Relaxed structures from a DFT study of tetramethylethylenediamine adsorbed on hydroxylated α-Al2O3(0001), with 15.3 bridging OH per nm²

They can include metastable forms and reference structures, such as a clean host or a free molecule. Learned potentials proposed many of the starting structures, and made any amorphous part.

The free adsorbate (C6H16N2), relaxed in r2SCAN+rVV10:
24
C6H16N2
C 2.881 0.938 -0.552
N 1.888 -0.093 -0.314
C 2.233 -0.856 0.872
C 0.563 0.502 -0.208
C -0.542 -0.545 -0.144
N -1.838 -0.012 -0.541
C -2.306 1.009 0.379
C -2.811 -1.084 -0.636
H 3.864 0.481 -0.672
H 2.639 1.48 -1.467
H 2.941 1.669 0.276
H 1.545 -1.689 1.006
H 3.238 -1.263 0.761
H 2.211 -0.238 1.79
H 0.394 1.11 -1.101
H 0.512 1.178 0.667
H -0.281 -1.348 -0.839
H -0.601 -0.99 0.868
H -3.286 1.363 0.059
H -2.398 0.631 1.415
H -1.626 1.86 0.386
H -2.474 -1.826 -1.36
H -3.768 -0.683 -0.974
H -2.976 -1.594 0.331

A slab (Al49C6H37N2O84), relaxed in r2SCAN+rVV10 with the first 35 atoms held:
178
Lattice="12.5758 0 0 -6.2879 10.891 0 0 0 31" pbc="T T F"
Al 0.001 0 5
Al 8.085 1.556 5
Al 3.594 3.112 5
Al -0.897 4.668 5
Al 7.187 6.224 5
Al 2.696 7.78 5
Al -1.796 9.335 5
O 11.002 0.59 5.137
O 1.299 1.069 5.137
O 3.871 1.453 5.137
O 6.511 2.146 5.137
O 9.383 2.625 5.137
O -0.621 3.009 5.137
O 2.019 3.702 5.137
O 4.892 4.181 5.137
O 7.464 4.565 5.137
O -2.472 5.258 5.137
O 0.401 5.737 5.137
O 2.972 6.121 5.137
O 5.612 6.814 5.137
O -4.091 7.293 5.137
O -1.519 7.677 5.137
O 1.121 8.369 5.137
O 3.994 8.848 5.137
O 6.565 9.233 5.137
O -3.37 9.925 5.137
O -0.498 10.404 5.137
O 2.074 10.789 5.137
Al 5.391 1.038 6.002
Al 0.899 2.594 6.002
Al 8.984 4.149 6.002
Al 4.492 5.705 6.002
Al 0.001 7.261 6.002
Al -4.49 8.817 6.002
Al 3.594 10.373 6.002
Al 2.694 0.52 6.281
Al 10.781 2.074 6.281
Al 6.29 3.631 6.28
Al 1.797 5.188 6.282
Al -2.694 6.742 6.281
Al 5.391 8.298 6.281
Al 0.9 9.853 6.28
O 4.273 0.069 7.283
O 6.789 0.557 7.275
O 9.6 0.931 7.276
O -0.217 1.625 7.28
O 2.296 2.118 7.279
O 5.106 2.488 7.28
O 7.87 3.173 7.278
O 10.384 3.672 7.282
O 0.611 4.046 7.283
O 3.378 4.733 7.281
O 5.895 5.223 7.276
O 8.701 5.598 7.28
O -1.118 6.293 7.284
O 1.399 6.783 7.278
O 4.212 7.153 7.277
O 6.972 7.843 7.279
O -3.093 8.341 7.28
O -0.284 8.714 7.279
O 2.482 9.397 7.279
O 4.996 9.892 7.277
O -4.776 10.27 7.28
Al 8.089 1.549 8.145
Al 3.592 3.114 8.149
Al -1.797 9.337 8.15
Al 0.001 0.004 8.155
Al -0.899 4.674 8.16
Al 7.188 6.221 8.151
Al 2.701 7.774 8.155
Al 5.385 1.041 8.607
Al 0.892 2.604 8.612
Al 8.991 4.143 8.607
Al 4.495 5.704 8.611
Al -0.002 7.268 8.613
Al -4.493 8.816 8.61
Al 3.601 10.359 8.61
O 8.365 0.107 9.457
O 11.191 0.466 9.46
O 1.099 0.974 9.464
O 3.862 1.692 9.464
O 6.698 2.016 9.468
O 9.198 2.513 9.464
O -0.626 3.229 9.483
O 2.199 3.604 9.474
O 4.718 4.071 9.461
O 7.473 4.761 9.466
O -2.288 5.143 9.479
O 0.213 5.636 9.46
O 2.978 6.348 9.46
O 5.808 6.678 9.468
O 8.3 7.183 9.465
O -1.526 7.921 9.466
O 1.309 8.258 9.465
O 3.817 8.73 9.465
O 6.571 9.438 9.468
O -3.194 9.828 9.472
O -0.682 10.304 9.46
Al 2.68 0.556 10.373
Al 10.782 2.055 10.38
Al 6.299 3.6 10.383
Al 1.801 5.22 10.398
Al -2.688 6.766 10.378
Al 5.409 8.269 10.404
Al 0.902 9.837 10.378
Al 8.076 1.528 10.714
Al 3.588 3.163 10.717
Al -0.885 4.694 10.737
Al 7.191 6.179 10.721
Al 2.696 7.803 10.733
Al -1.81 9.397 10.72
Al 6.264 10.853 10.734
O 4.066 0.04 11.601
O 6.948 0.414 11.611
H 4.811 0.663 11.634
O 9.621 1.123 11.569
O -0.436 1.512 11.624
H 0.413 1.973 11.623
O 2.379 2.092 11.6
O 5.109 2.636 11.568
O 7.659 3.039 11.637
H 8.493 3.524 11.639
O -2.076 3.603 11.63
O 0.64 4.348 11.644
O 3.192 4.679 11.611
O 6.069 5.059 11.613
H 3.923 5.318 11.649
O 8.742 5.893 11.632
O -1.317 6.246 11.59
O 1.536 6.706 11.578
H -0.551 6.843 11.636
O 4.227 7.3 11.579
O 6.759 7.68 11.632
O -3.008 8.315 11.604
O -0.289 8.888 11.569
O 2.294 9.331 11.628
O 5.152 9.731 11.591
H 3.052 9.944 11.614
O -4.746 10.578 11.622
H 7.594 8.156 11.706
H -4.325 9.732 11.809
H 1.065 3.521 11.886
H 9.193 5.082 11.887
H 7.38 0.087 12.403
H 2.663 1.694 12.428
H 6.468 4.805 12.448
H 1.763 6.342 12.435
H -2.718 7.924 12.434
H 9.794 1.392 12.493
H 5.259 2.918 12.47
H -1.733 3.285 12.472
H 4.409 7.59 12.474
H -0.131 9.142 12.477
H 5.363 9.51 12.523
H 12.142 0.488 13.847
H -4.939 9.834 13.913
H 3.37 10.517 13.948
H 7.86 1.254 14.092
H 7.293 8.112 14.164
H 8.267 2.949 14.313
N 9.903 1.643 14.363
N 5.645 9.386 14.359
C 7.072 9.121 14.514
C 8.504 1.938 14.645
C 5.383 10.8 14.647
C 10.185 0.24 14.688
H -0.777 2.454 14.792
H 10.456 3.601 14.826
H 5.164 7.447 14.943
H 3.812 8.584 15.019
C 10.757 2.583 15.081
C 4.881 8.471 15.196
H 12.143 0.194 15.604
H -5.19 9.22 15.567
H 8.275 1.843 15.72
H 3.482 10.884 15.681
H 10.675 2.469 16.176
H 5.079 8.624 16.271

A slab (Al49C6H37N2O84), relaxed in r2SCAN+rVV10 with the first 35 atoms held:
178
Lattice="12.5758 0 0 -6.2879 10.891 0 0 0 31" pbc="T T F"
Al 0.001 0 5
Al 8.085 1.556 5
Al 3.594 3.112 5
Al -0.897 4.668 5
Al 7.187 6.224 5
Al 2.696 7.78 5
Al -1.796 9.335 5
O 11.002 0.59 5.137
O 1.299 1.069 5.137
O 3.871 1.453 5.137
O 6.511 2.146 5.137
O 9.383 2.625 5.137
O -0.621 3.009 5.137
O 2.019 3.702 5.137
O 4.892 4.181 5.137
O 7.464 4.565 5.137
O -2.472 5.258 5.137
O 0.401 5.737 5.137
O 2.972 6.121 5.137
O 5.612 6.814 5.137
O -4.091 7.293 5.137
O -1.519 7.677 5.137
O 1.121 8.369 5.137
O 3.994 8.848 5.137
O 6.565 9.233 5.137
O -3.37 9.925 5.137
O -0.498 10.404 5.137
O 2.074 10.789 5.137
Al 5.391 1.038 6.002
Al 0.899 2.594 6.002
Al 8.984 4.149 6.002
Al 4.492 5.705 6.002
Al 0.001 7.261 6.002
Al -4.49 8.817 6.002
Al 3.594 10.373 6.002
Al 2.696 0.518 6.279
Al 10.78 2.074 6.28
Al 6.289 3.63 6.281
Al 1.796 5.188 6.28
Al -2.692 6.742 6.281
Al 5.39 8.299 6.281
Al 0.899 9.855 6.281
O 4.274 0.067 7.282
O 6.788 0.563 7.277
O 9.599 0.935 7.278
O -0.214 1.619 7.277
O 2.297 2.116 7.277
O 5.103 2.49 7.28
O 7.868 3.178 7.284
O 10.383 3.668 7.279
O 0.613 4.044 7.28
O 3.373 4.736 7.279
O 5.89 5.227 7.278
O 8.7 5.598 7.28
O -1.113 6.287 7.279
O 1.402 6.783 7.282
O 4.207 7.155 7.281
O 6.973 7.842 7.281
O -3.087 8.336 7.277
O -0.281 8.711 7.278
O 2.479 9.403 7.28
O 4.994 9.893 7.274
O -4.771 10.266 7.277
Al 3.591 3.117 8.147
Al 7.189 6.22 8.147
Al -6.284 10.886 8.147
Al 8.086 1.553 8.158
Al -0.899 4.668 8.152
Al 2.695 7.786 8.159
Al -1.79 9.334 8.155
Al 5.387 1.038 8.612
Al 0.896 2.586 8.604
Al 8.98 4.146 8.615
Al 4.489 5.713 8.606
Al 0.008 7.265 8.611
Al -4.482 8.81 8.608
Al 3.59 10.375 8.611
O 8.363 0.137 9.456
O 11.19 0.47 9.462
O 1.111 0.956 9.459
O 3.857 1.678 9.468
O 6.686 2.043 9.469
O 9.197 2.524 9.475
O -0.618 3.209 9.469
O 2.192 3.59 9.47
O 4.693 4.081 9.459
O 7.456 4.791 9.471
O -2.282 5.128 9.471
O 0.209 5.63 9.467
O 2.973 6.344 9.475
O 5.799 6.704 9.471
O 8.318 7.179 9.462
O -1.507 7.888 9.467
O 1.311 8.26 9.476
O 3.815 8.741 9.454
O 6.574 9.449 9.457
O -3.178 9.796 9.467
O -0.68 10.299 9.457
Al 2.695 0.496 10.372
Al 10.781 2.049 10.392
Al 6.267 3.629 10.383
Al 1.792 5.209 10.376
Al -2.666 6.727 10.385
Al 5.399 8.309 10.391
Al 0.915 9.883 10.394
Al 8.06 1.602 10.74
Al 3.558 3.102 10.715
Al -0.901 4.629 10.726
Al 7.194 6.254 10.709
Al 2.72 7.811 10.738
Al -1.779 9.344 10.732
Al 6.271 10.873 10.718
O 4.074 0.006 11.583
O 6.921 0.484 11.583
H 4.834 0.613 11.613
O 9.601 1.104 11.569
O -0.422 1.489 11.647
H 0.421 1.962 11.64
O 2.364 2.029 11.608
O 5.09 2.71 11.589
O 7.642 3.139 11.625
O -2.019 3.516 11.619
H 8.386 3.765 11.644
O 0.654 4.337 11.629
O 3.158 4.646 11.615
H 4.008 5.103 11.584
O 5.982 5.177 11.596
O 8.714 5.756 11.572
O -1.323 6.146 11.637
O 1.506 6.738 11.603
O 4.245 7.435 11.635
O 6.794 7.769 11.613
O -2.893 8.203 11.623
O -0.244 9.011 11.639
O 2.298 9.345 11.593
O 5.127 9.78 11.574
H 3.052 9.955 11.639
O -4.754 10.437 11.567
H -0.479 6.611 11.684
H 7.534 8.396 11.653
H 1.079 3.502 11.85
H 4.674 6.61 11.876
H 0.184 8.179 11.86
H 7.169 0.108 12.43
H 6.286 4.832 12.442
H 1.784 6.372 12.448
H -2.47 7.92 12.438
H 5.353 9.418 12.432
H 9.769 1.336 12.482
H 2.596 1.69 12.493
H 5.204 3.039 12.499
H -1.625 3.259 12.456
H 8.872 6.04 12.472
H -4.584 10.755 12.456
H -2.61 10.015 13.796
H 4.663 1.258 13.852
H 3.107 3.406 13.897
H 4.065 5.54 13.911
N 2.691 0.878 14.345
H 5.779 5.759 14.301
H -4.303 9.786 14.268
N 5.086 3.768 14.364
C -3.383 10.33 14.496
C 3.958 1.56 14.632
C 4.876 5.201 14.556
C 3.825 3.077 14.656
H 0.707 0.747 14.975
H 6.408 2.262 15.006
H 7.079 3.888 14.963
H 1.387 2.371 15.059
C 1.607 1.315 15.217
C 6.186 3.309 15.204
H -3.081 10.077 15.526
H 4.359 1.206 15.599
H 3.442 3.403 15.639
H 4.615 5.433 15.602
H 1.842 1.158 16.284
H 5.968 3.432 16.279

A slab (Al49C6H37N2O84), relaxed in r2SCAN+rVV10 with the first 35 atoms held:
178
Lattice="12.5758 0 0 -6.2879 10.891 0 0 0 31" pbc="T T F"
Al 0.001 0 5
Al 8.085 1.556 5
Al 3.594 3.112 5
Al -0.897 4.668 5
Al 7.187 6.224 5
Al 2.696 7.78 5
Al -1.796 9.335 5
O 11.002 0.59 5.137
O 1.299 1.069 5.137
O 3.871 1.453 5.137
O 6.511 2.146 5.137
O 9.383 2.625 5.137
O -0.621 3.009 5.137
O 2.019 3.702 5.137
O 4.892 4.181 5.137
O 7.464 4.565 5.137
O -2.472 5.258 5.137
O 0.401 5.737 5.137
O 2.972 6.121 5.137
O 5.612 6.814 5.137
O -4.091 7.293 5.137
O -1.519 7.677 5.137
O 1.121 8.369 5.137
O 3.994 8.848 5.137
O 6.565 9.233 5.137
O -3.37 9.925 5.137
O -0.498 10.404 5.137
O 2.074 10.789 5.137
Al 5.391 1.038 6.002
Al 0.899 2.594 6.002
Al 8.984 4.149 6.002
Al 4.492 5.705 6.002
Al 0.001 7.261 6.002
Al -4.49 8.817 6.002
Al 3.594 10.373 6.002
Al 2.696 0.52 6.281
Al 10.78 2.075 6.281
Al 6.288 3.631 6.282
Al 1.798 5.187 6.281
Al -2.694 6.742 6.281
Al 5.391 8.299 6.281
Al 0.899 9.855 6.28
O 4.275 0.065 7.28
O 6.789 0.559 7.278
O 9.598 0.933 7.28
O -0.217 1.622 7.279
O 2.298 2.116 7.278
O 5.106 2.489 7.279
O 7.868 3.177 7.281
O 10.382 3.671 7.279
O 0.614 4.046 7.278
O 3.376 4.735 7.279
O 5.891 5.228 7.278
O 8.7 5.601 7.279
O -1.114 6.289 7.281
O 1.4 6.783 7.279
O 4.209 7.157 7.28
O 6.971 7.845 7.282
O -3.092 8.338 7.278
O -0.283 8.712 7.278
O 2.479 9.401 7.281
O 4.993 9.895 7.279
O -4.774 10.267 7.278
Al -0.897 4.666 8.149
Al 2.698 7.779 8.15
Al -1.795 9.334 8.149
Al 0.003 0.001 8.15
Al 8.085 1.555 8.152
Al 3.595 3.113 8.156
Al 7.188 6.221 8.153
Al 5.386 1.04 8.611
Al 0.898 2.594 8.611
Al 8.978 4.15 8.612
Al 4.491 5.704 8.611
Al 0 7.263 8.61
Al -4.493 8.818 8.612
Al 3.592 10.375 8.611
O 8.362 0.122 9.465
O 11.185 0.477 9.471
O 1.108 0.96 9.456
O 3.867 1.676 9.463
O 6.693 2.032 9.471
O 9.198 2.522 9.467
O -0.62 3.234 9.465
O 2.201 3.592 9.467
O 4.7 4.075 9.46
O 7.461 4.788 9.463
O -2.288 5.146 9.469
O 0.215 5.634 9.466
O 2.973 6.346 9.466
O 5.796 6.704 9.471
O 8.299 7.189 9.469
O -1.519 7.901 9.463
O 1.306 8.258 9.468
O 3.809 8.746 9.468
O 6.566 9.454 9.469
O -3.188 9.811 9.47
O -0.68 10.299 9.461
Al 2.692 0.52 10.389
Al 10.782 2.074 10.386
Al 6.278 3.625 10.393
Al 1.799 5.182 10.382
Al -2.693 6.744 10.383
Al 5.394 8.296 10.387
Al 0.902 9.856 10.383
Al 12.558 0.021 10.721
Al 8.062 1.583 10.725
Al 3.573 3.116 10.734
Al -0.921 4.689 10.719
Al 7.167 6.239 10.725
Al 2.674 7.802 10.719
Al -1.814 9.36 10.716
O 6.945 0.442 11.616
H 4.814 0.633 11.624
O 9.605 1.101 11.572
O -0.418 1.545 11.629
O 2.424 1.998 11.583
H 0.344 2.151 11.637
O 5.112 2.677 11.587
O 7.665 3.103 11.629
O -2.039 3.555 11.615
H 8.414 3.722 11.645
O 0.618 4.223 11.581
O 3.173 4.656 11.627
O 6.031 5.114 11.589
H 3.939 5.258 11.617
O 8.711 5.768 11.568
O -1.318 6.212 11.629
O 1.552 6.668 11.613
H -0.563 6.826 11.643
O 4.212 7.33 11.58
O 6.768 7.763 11.637
O -2.933 8.225 11.617
O -0.273 8.879 11.567
O 2.275 9.322 11.63
O 5.149 9.777 11.618
H 3.027 9.939 11.649
O -4.771 10.45 11.588
O -2.206 10.885 11.607
H 7.521 8.378 11.661
H 7.364 0.147 12.428
H -1.618 3.258 12.426
H 6.349 4.78 12.43
H 1.972 6.379 12.427
H -2.509 7.91 12.419
H 5.581 9.487 12.426
H 9.766 1.383 12.471
H 2.621 1.701 12.485
H 5.235 3.021 12.488
H 0.75 4.55 12.47
H 8.875 6.03 12.474
H 4.361 7.656 12.467
H -0.098 9.149 12.467
H -4.613 10.829 12.456
H 4.169 5.52 13.845
H -2.672 10.013 13.802
H 4.664 1.241 13.857
H 3.161 3.405 13.877
H 5.87 5.718 14.281
H -4.348 9.824 14.329
N 2.692 0.896 14.381
N 5.138 3.746 14.366
C 4.951 5.183 14.526
C -3.41 10.346 14.53
C 3.973 1.559 14.644
C 3.865 3.079 14.65
H 0.717 0.803 15.037
H 6.431 2.229 15.031
H 7.129 3.842 14.97
H 1.424 2.415 15.094
C 6.226 3.282 15.215
C 1.628 1.359 15.262
H 4.381 1.21 15.611
H 3.475 3.42 15.627
H 4.666 5.44 15.561
H -3.081 10.085 15.551
H 1.874 1.212 16.328
H 6.007 3.421 16.289
